Relaxed structures from a DFT study of atomic H adsorbed on Ru(0001), with a quarter layer of O in hcp hollows (2×2)

They can include metastable forms and reference structures, such as a clean host or a free molecule. Learned potentials proposed many of the starting structures, and made any amorphous part.

A slab (HO4Ru64), relaxed in rev-vdW-DF2 with the first 32 atoms held:
69
Lattice="10.8452 0 0 -5.4226 9.3922 0 0 0 24.1272" pbc="T T F"
Ru 0 1.565 5.027
Ru 2.711 1.565 5.027
Ru 5.423 1.565 5.027
Ru 8.134 1.565 5.027
Ru -1.356 3.914 5.027
Ru 1.356 3.914 5.027
Ru 4.066 3.914 5.027
Ru 6.779 3.914 5.027
Ru -2.711 6.262 5.027
Ru 0 6.262 5.027
Ru 2.711 6.262 5.027
Ru 5.423 6.262 5.027
Ru -4.066 8.609 5.027
Ru -1.356 8.609 5.027
Ru 1.356 8.609 5.027
Ru 4.066 8.609 5.027
Ru 1.356 0.783 7.164
Ru 4.066 0.783 7.164
Ru 6.779 0.783 7.164
Ru 9.49 0.783 7.164
Ru 0 3.131 7.164
Ru 2.711 3.131 7.164
Ru 5.423 3.131 7.164
Ru 8.134 3.131 7.164
Ru -1.356 5.479 7.164
Ru 1.356 5.479 7.164
Ru 4.066 5.479 7.164
Ru 6.779 5.479 7.164
Ru -2.711 7.827 7.164
Ru 0 7.827 7.164
Ru 2.711 7.827 7.164
Ru 5.423 7.827 7.164
Ru 2.715 1.537 9.326
Ru 8.138 1.538 9.315
Ru 0.006 1.562 9.267
Ru 5.429 1.562 9.267
Ru -1.33 3.925 9.319
Ru 1.33 3.927 9.31
Ru 4.094 3.924 9.314
Ru 6.756 3.929 9.316
Ru 0.005 6.234 9.316
Ru 5.427 6.234 9.315
Ru -2.706 6.261 9.27
Ru 2.718 6.256 9.265
Ru -4.044 8.622 9.309
Ru -1.376 8.624 9.306
Ru 1.383 8.617 9.314
Ru 4.042 8.62 9.311
Ru 8.133 3.132 11.327
Ru 2.71 3.152 11.348
Ru -0.006 7.831 11.322
Ru 5.428 7.83 11.323
Ru 6.868 0.732 11.416
Ru 9.408 0.738 11.415
Ru -0.004 3.218 11.421
Ru 5.426 3.218 11.421
Ru -1.271 5.435 11.42
Ru 1.282 5.433 11.42
Ru 4.149 5.428 11.42
Ru 6.7 5.44 11.42
Ru -2.712 7.906 11.413
Ru 2.711 7.909 11.418
Ru 1.414 0.727 11.453
Ru 4.016 0.733 11.456
H 2.729 1.65 12.476
O -0.05 1.568 12.567
O 5.488 1.566 12.568
O -2.704 6.256 12.555
O 2.718 6.255 12.557

A slab (HO4Ru64), relaxed in vdW-DF2 with the first 32 atoms held:
69
Lattice="11.1785 0 0 -5.5893 9.6809 0 0 0 24.8688" pbc="T T F"
Ru 0 1.613 5.181
Ru 2.795 1.613 5.181
Ru 5.589 1.613 5.181
Ru 8.384 1.613 5.181
Ru -1.398 4.034 5.181
Ru 1.398 4.034 5.181
Ru 4.191 4.034 5.181
Ru 6.987 4.034 5.181
Ru -2.795 6.455 5.181
Ru 0 6.455 5.181
Ru 2.795 6.455 5.181
Ru 5.589 6.455 5.181
Ru -4.191 8.874 5.181
Ru -1.398 8.874 5.181
Ru 1.398 8.874 5.181
Ru 4.191 8.874 5.181
Ru 1.398 0.807 7.384
Ru 4.191 0.807 7.384
Ru 6.987 0.807 7.384
Ru 9.782 0.807 7.384
Ru 0 3.227 7.384
Ru 2.795 3.227 7.384
Ru 5.589 3.227 7.384
Ru 8.384 3.227 7.384
Ru -1.398 5.647 7.384
Ru 1.398 5.647 7.384
Ru 4.191 5.647 7.384
Ru 6.987 5.647 7.384
Ru -2.795 8.068 7.384
Ru 0 8.068 7.384
Ru 2.795 8.068 7.384
Ru 5.589 8.068 7.384
Ru 0.005 1.61 9.544
Ru 5.596 1.61 9.544
Ru 2.8 6.448 9.541
Ru -2.789 6.454 9.546
Ru 2.798 1.579 9.614
Ru 8.388 1.58 9.604
Ru -1.367 4.05 9.607
Ru 4.223 4.048 9.604
Ru 1.367 4.052 9.598
Ru 6.959 4.053 9.603
Ru 0.005 6.421 9.605
Ru 5.593 6.422 9.604
Ru -4.165 8.891 9.597
Ru -1.422 8.893 9.593
Ru 1.429 8.885 9.603
Ru 4.162 8.888 9.6
Ru 8.382 3.23 11.664
Ru 2.793 3.253 11.692
Ru -0.008 8.075 11.661
Ru 5.595 8.074 11.661
Ru 1.467 0.739 11.811
Ru 4.128 0.745 11.815
Ru 7.091 0.748 11.771
Ru 9.684 0.753 11.77
Ru -0.007 3.331 11.775
Ru 5.595 3.331 11.775
Ru -1.298 5.596 11.775
Ru 1.309 5.592 11.774
Ru 4.288 5.587 11.775
Ru 6.894 5.602 11.774
Ru -2.796 8.164 11.766
Ru 2.794 8.165 11.773
H 2.815 1.741 12.808
O -0.054 1.615 12.907
O 5.659 1.614 12.908
O -2.788 6.449 12.895
O 2.801 6.446 12.898

A slab (HO4Ru64), relaxed in RPBE with the first 32 atoms held:
69
Lattice="10.939 0 0 -5.4695 9.4735 0 0 0 24.336" pbc="T T F"
Ru 0 1.579 5.07
Ru 2.735 1.579 5.07
Ru 5.47 1.579 5.07
Ru 8.204 1.579 5.07
Ru -1.368 3.947 5.07
Ru 1.368 3.947 5.07
Ru 4.102 3.947 5.07
Ru 6.837 3.947 5.07
Ru -2.735 6.316 5.07
Ru 0 6.316 5.07
Ru 2.735 6.316 5.07
Ru 5.469 6.316 5.07
Ru -4.102 8.684 5.07
Ru -1.368 8.684 5.07
Ru 1.368 8.684 5.07
Ru 4.102 8.684 5.07
Ru 1.368 0.79 7.226
Ru 4.102 0.79 7.226
Ru 6.837 0.79 7.226
Ru 9.572 0.79 7.226
Ru 0 3.158 7.226
Ru 2.735 3.158 7.226
Ru 5.469 3.158 7.226
Ru 8.204 3.158 7.226
Ru -1.368 5.526 7.226
Ru 1.368 5.526 7.226
Ru 4.102 5.526 7.226
Ru 6.837 5.526 7.226
Ru -2.735 7.895 7.226
Ru 0 7.895 7.226
Ru 2.735 7.895 7.226
Ru 5.47 7.895 7.226
Ru 0.006 1.575 9.342
Ru 5.476 1.575 9.342
Ru -2.729 6.315 9.346
Ru 2.741 6.31 9.34
Ru 2.738 1.547 9.408
Ru 8.209 1.548 9.398
Ru -1.339 3.961 9.402
Ru 1.339 3.962 9.393
Ru 4.132 3.959 9.397
Ru 6.811 3.964 9.399
Ru 0.005 6.284 9.399
Ru 5.473 6.285 9.398
Ru -4.076 8.697 9.392
Ru -1.391 8.701 9.388
Ru 1.397 8.693 9.397
Ru 4.075 8.696 9.394
Ru 2.733 3.178 11.442
Ru 8.203 3.159 11.418
Ru -0.007 7.899 11.414
Ru 5.475 7.899 11.414
Ru 6.928 0.739 11.514
Ru 9.488 0.743 11.514
Ru -0.004 3.248 11.52
Ru 5.473 3.247 11.52
Ru -1.281 5.482 11.519
Ru 1.292 5.479 11.518
Ru 4.185 5.474 11.518
Ru 6.757 5.487 11.518
Ru -2.735 7.974 11.511
Ru 2.734 7.979 11.516
Ru 1.425 0.734 11.553
Ru 4.051 0.74 11.556
H 2.751 1.651 12.554
O -0.055 1.581 12.677
O 5.539 1.58 12.678
O -2.728 6.31 12.665
O 2.741 6.31 12.666
